Relaxed structures: P63/mmc MoSe2(0001) on Pm-3m BaSnO3(100)

9 cells of MoSe2(0001) on 5 of BaSnO3(100), with [1-100] along [011]; the film is strained by +1.7% and −2.1% in the plane and +0.4% along its normal. The learned potential PET-MAD placed the film on the substrate, for up to three pairs of terminations. DFT then relaxed up to 6 Å on each side of the interface, with the rest of the substrate held and the rest of the film rigid, and the same atoms of each slab alone.

The interface (25 Ba, 36 Mo, 75 O, 72 Se and 25 Sn atoms), relaxed in r2SCAN+rVV10:
233
Lattice="4.1233 4.1233 0 -12.3698 8.2465 0 0 0 57.6" pbc="T T F"
O -2.065 2.06 6.501
O 2.059 2.06 6.501
O -6.188 6.183 6.501
O -2.065 6.183 6.501
O -6.188 10.307 6.501
Ba -4.122 4.122 6.625
Ba 0.001 4.122 6.625
Ba -12.368 8.245 6.625
Ba -8.245 8.245 6.625
Ba -4.122 8.245 6.625
Sn -2.063 2.059 8.54
Sn 2.061 2.059 8.54
Sn -6.186 6.183 8.54
Sn -2.063 6.183 8.54
Sn -6.186 10.306 8.54
O 0 2.06 8.562
O -2.061 4.122 8.562
O 2.062 4.122 8.562
O -8.246 6.183 8.562
O -4.123 6.183 8.562
O 0 6.183 8.562
O -10.308 8.245 8.562
O -6.184 8.245 8.562
O -2.061 8.245 8.562
O -8.247 10.306 8.562
O -2.063 2.062 10.611
O 2.061 2.062 10.611
Ba -4.126 4.12 10.64
Ba -0.003 4.12 10.64
Ba 4.121 4.12 10.64
O -6.186 6.185 10.611
O -2.063 6.185 10.611
Ba -8.249 8.244 10.64
Ba -4.126 8.244 10.64
O -6.186 10.309 10.611
Sn -2.062 2.062 12.674
O 0 2.062 12.674
Sn 2.062 2.062 12.674
O -6.185 4.123 12.674
O -2.062 4.123 12.674
O 2.062 4.123 12.674
O -8.247 6.185 12.674
Sn -6.185 6.185 12.674
O -4.123 6.185 12.674
Sn -2.062 6.185 12.674
O 0 6.185 12.674
O -10.308 8.246 12.674
O -6.185 8.246 12.674
O -8.246 10.308 12.674
Sn -6.185 10.308 12.674
Ba 0 0 14.736
O -2.062 2.062 14.736
O 2.062 2.062 14.736
Ba -4.123 4.123 14.736
Ba 0 4.123 14.736
O -6.185 6.185 14.736
O -2.062 6.185 14.736
Ba -8.246 8.246 14.736
Ba -4.123 8.246 14.736
O -6.185 10.308 14.736
Sn -2.062 2.062 16.798
O 0 2.062 16.798
Sn 2.062 2.062 16.798
O -6.185 4.123 16.798
O -2.062 4.123 16.798
O 2.062 4.123 16.798
O -8.247 6.185 16.798
Sn -6.185 6.185 16.798
O -4.123 6.185 16.798
Sn -2.062 6.185 16.798
O 0 6.185 16.798
O -10.308 8.246 16.798
O -6.185 8.246 16.798
O -8.246 10.308 16.798
Sn -6.185 10.308 16.798
Ba 0 0 18.859
O -2.062 2.062 18.859
O 2.062 2.062 18.859
Ba -4.123 4.123 18.859
Ba 0 4.123 18.859
O -6.185 6.185 18.859
O -2.062 6.185 18.859
Ba -8.246 8.246 18.859
Ba -4.123 8.246 18.859
O -6.185 10.308 18.859
Sn -2.06 2.063 20.91
O 0.002 2.063 20.923
Sn 2.063 2.065 20.916
O -6.184 4.126 20.927
O -2.059 4.125 20.924
O 2.064 4.125 20.915
O -8.245 6.187 20.916
Sn -6.185 6.188 20.914
O -4.122 6.186 20.932
Sn -2.059 6.187 20.916
O 0.002 6.188 20.916
O -10.306 8.248 20.932
O -6.183 8.248 20.916
O -8.243 10.31 20.927
Sn -6.182 10.308 20.915
O -2.065 2.057 22.97
O 2.063 2.082 22.978
Ba -4.121 4.128 23.018
Ba 0.004 4.127 23.019
O -6.199 6.202 22.977
O -2.042 6.186 22.977
Ba -12.365 8.249 23.018
Ba -4.119 8.25 23.023
Ba -8.243 8.251 23.023
O -6.167 10.294 22.978
Sn -2.057 2.066 24.983
O 0.002 2.074 25.016
O -6.19 4.129 25.01
O -2.05 4.125 25.015
O 2.065 4.131 25.047
Sn -6.175 6.184 24.998
O -4.116 6.181 24.994
Sn -2.059 6.191 25.002
O 0.007 6.188 25.042
O -10.312 8.254 24.994
Sn -10.302 10.311 25.002
O -8.24 10.303 25.01
Sn -6.186 10.318 24.998
O -8.243 6.202 25.057
O -6.168 8.25 25.057
Se -0.877 0.959 27.934
Se -3.153 3.236 27.935
Se 0.042 4.155 27.913
Se -5.476 5.554 27.941
Se -2.24 6.433 27.947
Se -7.747 7.825 27.923
Se -4.534 8.736 27.923
Se -10.05 10.12 27.947
Se -6.805 11.006 27.942
Mo 0.478 2.325 29.591
Mo -5.001 3.693 29.574
Mo -1.788 4.591 29.59
Mo 1.401 5.513 29.594
Mo -7.314 5.985 29.596
Mo -4.094 6.905 29.583
Mo -9.578 8.266 29.583
Mo -6.374 9.168 29.596
Mo -8.667 11.482 29.574
Se -0.873 0.944 31.247
Se -3.169 3.24 31.247
Se -5.455 5.532 31.24
Se -2.241 6.45 31.235
Se -10.033 10.118 31.236
Se -6.827 11.028 31.24
Se 0.042 4.155 31.261
Se -7.752 7.823 31.259
Se -4.537 8.731 31.259
Se 0.44 2.264 34.556
Se -5.058 3.638 34.556
Se -1.851 4.555 34.556
Se 1.356 5.471 34.556
Se -7.348 5.929 34.556
Se -4.142 6.845 34.556
Se -9.639 8.22 34.556
Se -6.432 9.136 34.556
Se -8.723 11.427 34.556
Mo -0.925 0.899 36.218
Mo -3.215 3.189 36.218
Mo -0.008 4.106 36.218
Mo -5.506 5.48 36.218
Mo -2.299 6.396 36.218
Mo -7.797 7.771 36.218
Mo -4.59 8.687 36.218
Mo -10.087 10.062 36.218
Mo -6.88 10.978 36.218
Se 0.44 2.263 37.88
Se -5.058 3.638 37.88
Se -1.851 4.554 37.88
Se 1.356 5.47 37.88
Se -7.349 5.929 37.88
Se -4.142 6.845 37.88
Se -9.639 8.219 37.88
Se -6.432 9.136 37.88
Se -8.723 11.426 37.88
Se -0.926 0.897 41.144
Se -3.216 3.188 41.144
Se -0.009 4.104 41.144
Se -5.507 5.478 41.144
Se -2.3 6.395 41.144
Se -7.798 7.769 41.144
Se -4.591 8.685 41.144
Se -10.088 10.06 41.144
Se -6.881 10.976 41.144
Mo 0.439 2.262 42.805
Mo -5.059 3.636 42.805
Mo -1.852 4.553 42.805
Mo 1.355 5.469 42.805
Mo -7.349 5.927 42.805
Mo -4.142 6.843 42.805
Mo -9.64 8.218 42.805
Mo -6.433 9.134 42.805
Mo -8.724 11.425 42.805
Se -0.924 0.897 44.466
Se -3.215 3.187 44.466
Se -0.008 4.104 44.466
Se -5.506 5.478 44.466
Se -2.299 6.394 44.466
Se -7.796 7.769 44.466
Se -4.589 8.685 44.466
Se -10.087 10.059 44.466
Se -6.88 10.976 44.466
Se 0.427 2.252 47.758
Se -5.071 3.626 47.758
Se -1.864 4.543 47.758
Se 1.343 5.459 47.758
Se -7.362 5.917 47.758
Se -4.155 6.833 47.758
Se -9.653 8.208 47.758
Se -6.446 9.124 47.758
Se -8.736 11.415 47.758
Mo -0.937 0.888 49.41
Mo -3.228 3.179 49.41
Mo -0.02 4.095 49.41
Mo -5.518 5.47 49.41
Mo -2.311 6.386 49.41
Mo -7.809 7.76 49.41
Mo -4.602 8.677 49.41
Mo -10.1 10.051 49.41
Mo -6.893 10.967 49.41
Se 0.428 2.252 51.068
Se -5.069 3.627 51.068
Se -1.862 4.543 51.068
Se 1.345 5.459 51.068
Se -7.36 5.917 51.068
Se -4.153 6.834 51.068
Se -9.651 8.208 51.068
Se -6.444 9.124 51.068
Se -8.734 11.415 51.068

The strained slab of P63/mmc MoSe2(0001) alone (36 Mo and 72 Se atoms), relaxed in r2SCAN+rVV10:
108
Lattice="4.1233 4.1233 0 -12.3698 8.2465 0 0 0 38.4" pbc="T T F"
Se -0.869 0.951 7.657
Se -3.16 3.241 7.657
Se 0.047 4.157 7.657
Se -5.45 5.532 7.657
Se -2.243 6.448 7.657
Se -7.741 7.822 7.657
Se -4.534 8.738 7.657
Se -10.032 10.113 7.657
Se -6.825 11.029 7.657
Mo 0.497 2.316 9.314
Mo -5.001 3.69 9.314
Mo -1.794 4.606 9.314
Mo 1.413 5.523 9.314
Mo -7.292 5.981 9.314
Mo -4.085 6.897 9.314
Mo -9.582 8.272 9.314
Mo -6.375 9.188 9.314
Mo -8.666 11.479 9.314
Se -0.869 0.95 10.973
Se -3.16 3.241 10.973
Se 0.047 4.157 10.973
Se -5.45 5.531 10.973
Se -2.244 6.448 10.973
Se -7.741 7.822 10.973
Se -4.534 8.738 10.973
Se -10.032 10.113 10.973
Se -6.825 11.029 10.973
Se 0.471 2.292 14.248
Se -5.027 3.667 14.248
Se -1.82 4.583 14.248
Se 1.387 5.499 14.248
Se -7.318 5.957 14.248
Se -4.111 6.874 14.248
Se -9.609 8.248 14.248
Se -6.402 9.164 14.248
Se -8.692 11.455 14.248
Mo -0.894 0.927 15.91
Mo -3.185 3.218 15.91
Mo 0.022 4.134 15.91
Mo -5.475 5.508 15.91
Mo -2.268 6.425 15.91
Mo -7.766 7.799 15.91
Mo -4.559 8.716 15.91
Mo -10.057 10.09 15.91
Mo -6.85 11.006 15.91
Se 0.47 2.292 17.572
Se -5.027 3.666 17.572
Se -1.82 4.582 17.572
Se 1.387 5.499 17.572
Se -7.318 5.957 17.572
Se -4.111 6.873 17.572
Se -9.609 8.248 17.572
Se -6.402 9.164 17.572
Se -8.692 11.455 17.572
Se -0.895 0.925 20.836
Se -3.186 3.216 20.836
Se 0.021 4.132 20.836
Se -5.476 5.506 20.836
Se -2.269 6.423 20.836
Se -7.767 7.797 20.836
Se -4.56 8.713 20.836
Se -10.058 10.088 20.836
Se -6.851 11.004 20.836
Mo 0.47 2.29 22.497
Mo -5.028 3.665 22.497
Mo -1.821 4.581 22.497
Mo 1.386 5.497 22.497
Mo -7.319 5.955 22.497
Mo -4.112 6.872 22.497
Mo -9.61 8.246 22.497
Mo -6.403 9.162 22.497
Mo -8.693 11.453 22.497
Se -0.894 0.925 24.158
Se -3.184 3.216 24.158
Se 0.023 4.132 24.158
Se -5.475 5.506 24.158
Se -2.268 6.423 24.158
Se -7.766 7.797 24.158
Se -4.559 8.713 24.158
Se -10.056 10.088 24.158
Se -6.85 11.004 24.158
Se 0.457 2.28 27.451
Se -5.04 3.655 27.451
Se -1.834 4.571 27.451
Se 1.373 5.487 27.451
Se -7.331 5.945 27.451
Se -4.124 6.862 27.451
Se -9.622 8.236 27.451
Se -6.415 9.152 27.451
Se -8.706 11.443 27.451
Mo -0.906 0.916 29.102
Mo -3.197 3.207 29.102
Mo 0.01 4.123 29.102
Mo -5.488 5.498 29.102
Mo -2.281 6.414 29.102
Mo -7.778 7.788 29.102
Mo -4.571 8.705 29.102
Mo -10.069 10.079 29.102
Mo -6.862 10.995 29.102
Se 0.459 2.28 30.76
Se -5.039 3.655 30.76
Se -1.832 4.571 30.76
Se 1.375 5.487 30.76
Se -7.329 5.946 30.76
Se -4.122 6.862 30.76
Se -9.62 8.236 30.76
Se -6.413 9.153 30.76
Se -8.704 11.443 30.76

The interface (25 Ba, 36 Mo, 75 O, 72 Se and 25 Sn atoms), relaxed in r2SCAN+rVV10:
233
Lattice="4.1233 4.1233 0 -12.3698 8.2465 0 0 0 60.48" pbc="T T F"
Sn -2.063 2.06 7.877
O -0.001 2.059 7.858
Sn 2.06 2.06 7.877
O -6.182 4.121 7.858
O -2.059 4.122 7.858
O 2.064 4.122 7.858
O -8.248 6.182 7.858
Sn -6.187 6.184 7.877
O -4.124 6.182 7.858
Sn -2.063 6.184 7.877
O -0.001 6.182 7.858
O -10.306 8.245 7.858
O -6.182 8.245 7.858
O -8.248 10.306 7.858
Sn -6.187 10.307 7.877
Ba -4.125 4.12 9.849
Ba -0.002 4.12 9.849
Ba 4.122 4.12 9.849
Ba -8.248 8.243 9.849
Ba -4.125 8.243 9.849
O -2.062 2.061 9.903
O 2.062 2.061 9.903
O -6.185 6.184 9.903
O -2.062 6.184 9.903
O -6.185 10.307 9.903
Sn -2.061 2.06 11.965
O 0.001 2.061 11.959
O -6.183 4.122 11.96
O -2.059 4.122 11.96
O 2.064 4.122 11.96
O -8.246 6.184 11.959
Sn -6.184 6.183 11.965
O -4.123 6.185 11.959
Sn -2.061 6.183 11.965
O 0.001 6.184 11.959
O -10.306 8.245 11.96
O -6.183 8.245 11.96
Sn -10.307 10.306 11.965
O -8.246 10.308 11.959
Sn -6.184 10.306 11.965
Ba 0 0 14.02
O -2.062 2.062 14.02
O 2.062 2.062 14.02
Ba -4.123 4.123 14.02
Ba 0 4.123 14.02
O -6.185 6.185 14.02
O -2.062 6.185 14.02
Ba -8.246 8.246 14.02
Ba -4.123 8.246 14.02
O -6.185 10.308 14.02
Sn -2.062 2.062 16.081
O 0 2.062 16.081
Sn 2.062 2.062 16.081
O -6.185 4.123 16.081
O -2.062 4.123 16.081
O 2.062 4.123 16.081
O -8.247 6.185 16.081
Sn -6.185 6.185 16.081
O -4.123 6.185 16.081
Sn -2.062 6.185 16.081
O 0 6.185 16.081
O -10.308 8.246 16.081
O -6.185 8.246 16.081
O -8.246 10.308 16.081
Sn -6.185 10.308 16.081
Ba 0 0 18.143
O -2.062 2.062 18.143
O 2.062 2.062 18.143
Ba -4.123 4.123 18.143
Ba 0 4.123 18.143
O -6.185 6.185 18.143
O -2.062 6.185 18.143
Ba -8.246 8.246 18.143
Ba -4.123 8.246 18.143
O -6.185 10.308 18.143
Sn -2.062 2.062 20.204
O 0 2.062 20.204
Sn 2.062 2.062 20.204
O -6.185 4.123 20.204
O -2.062 4.123 20.204
O 2.062 4.123 20.204
O -8.247 6.185 20.204
Sn -6.185 6.185 20.204
O -4.123 6.185 20.204
Sn -2.062 6.185 20.204
O 0 6.185 20.204
O -10.308 8.246 20.204
O -6.185 8.246 20.204
O -8.246 10.308 20.204
Sn -6.185 10.308 20.204
Ba 0.001 0.001 22.247
Ba -4.122 4.125 22.248
Ba 0.001 4.125 22.248
Ba -8.245 8.248 22.248
Ba -4.122 8.248 22.247
O -2.062 2.061 22.265
O 2.063 2.063 22.265
O -6.187 6.182 22.265
O -2.057 6.191 22.265
O -6.182 10.312 22.265
Sn -2.06 2.064 24.344
O 0.002 2.066 24.313
Sn 2.064 2.064 24.344
O -6.182 4.126 24.325
O -2.06 4.126 24.308
O 2.065 4.126 24.318
O -8.244 6.188 24.321
Sn -6.183 6.187 24.344
O -4.12 6.188 24.308
Sn -2.059 6.188 24.344
O 0.002 6.186 24.321
O -10.307 8.249 24.318
O -6.182 8.25 24.307
O -8.244 10.31 24.313
Sn -6.182 10.311 24.343
Ba 0.003 0.003 26.258
Ba -4.108 4.137 26.26
Ba -0.003 4.122 26.258
Ba -4.131 8.241 26.257
Ba -8.236 8.258 26.259
O -2.052 2.073 26.383
O 2.065 2.064 26.383
O -6.171 6.202 26.382
O -2.069 6.175 26.384
O -6.189 10.304 26.382
Se 0.546 1.579 29.491
Se -1.746 3.854 29.489
Se 1.475 4.775 29.492
Se -7.235 5.242 29.495
Se -4.039 6.154 29.488
Se -0.834 7.058 29.496
Se -9.539 7.518 29.497
Se -6.318 8.436 29.489
Se -8.62 10.727 29.491
Mo -3.585 4.31 31.149
Mo -1.296 2.018 31.152
Mo 1.913 2.932 31.153
Mo -0.376 5.221 31.151
Mo -5.876 6.598 31.153
Mo -2.671 7.515 31.152
Mo -11.376 7.975 31.151
Mo -8.163 8.888 31.15
Mo -4.96 9.804 31.153
Se 0.546 1.569 32.811
Se -1.745 3.861 32.808
Se 1.464 4.774 32.811
Se -7.241 5.233 32.812
Se -4.033 6.149 32.81
Se -0.826 7.066 32.807
Se -9.532 7.525 32.808
Se -6.324 8.44 32.811
Se -8.614 10.73 32.809
Se -1.312 2 36.05
Se 1.895 2.916 36.05
Se -3.603 4.291 36.05
Se -0.396 5.207 36.05
Se -5.894 6.582 36.05
Se -2.687 7.498 36.05
Se -11.391 7.956 36.05
Se -8.184 8.872 36.05
Se -4.977 9.789 36.05
Mo 0.53 1.551 37.712
Mo -1.76 3.842 37.712
Mo 1.447 4.758 37.712
Mo -7.258 5.216 37.712
Mo -4.051 6.133 37.712
Mo -0.844 7.049 37.712
Mo -9.549 7.507 37.712
Mo -6.342 8.424 37.712
Mo -8.632 10.714 37.712
Se -1.312 2 39.374
Se 1.895 2.916 39.374
Se -3.603 4.29 39.374
Se -0.396 5.207 39.374
Se -5.894 6.581 39.374
Se -2.687 7.497 39.374
Se -11.391 7.955 39.374
Se -8.184 8.872 39.374
Se -4.977 9.788 39.374
Se 0.53 1.549 42.638
Se -1.761 3.84 42.638
Se 1.446 4.756 42.638
Se -7.259 5.215 42.638
Se -4.052 6.131 42.638
Se -0.845 7.047 42.638
Se -9.55 7.505 42.638
Se -6.343 8.421 42.638
Se -8.633 10.712 42.638
Mo -1.313 1.998 44.299
Mo 1.894 2.915 44.299
Mo -3.604 4.289 44.299
Mo -0.397 5.205 44.299
Mo -5.894 6.58 44.299
Mo -2.687 7.496 44.299
Mo -11.392 7.954 44.299
Mo -8.185 8.87 44.299
Mo -4.978 9.787 44.299
Se 0.531 1.549 45.959
Se -1.76 3.84 45.959
Se 1.447 4.756 45.959
Se -7.258 5.214 45.959
Se -4.051 6.131 45.959
Se -0.844 7.047 45.959
Se -9.548 7.505 45.959
Se -6.341 8.421 45.959
Se -8.632 10.712 45.959
Se -1.326 1.988 49.252
Se 1.881 2.905 49.252
Se -3.616 4.279 49.252
Se -0.409 5.195 49.252
Se -5.907 6.57 49.252
Se -2.7 7.486 49.252
Se -11.405 7.944 49.252
Se -8.198 8.86 49.252
Se -4.991 9.777 49.252
Mo 0.518 1.541 50.904
Mo -1.773 3.831 50.904
Mo 1.435 4.748 50.904
Mo -7.27 5.206 50.904
Mo -4.063 6.122 50.904
Mo -0.856 7.038 50.904
Mo -9.561 7.496 50.904
Mo -6.354 8.413 50.904
Mo -8.645 10.703 50.904
Se -1.323 1.988 52.561
Se 1.883 2.905 52.561
Se -3.614 4.279 52.561
Se -0.407 5.196 52.561
Se -5.905 6.57 52.561
Se -2.698 7.486 52.561
Se -11.403 7.944 52.561
Se -8.196 8.861 52.561
Se -4.989 9.777 52.561
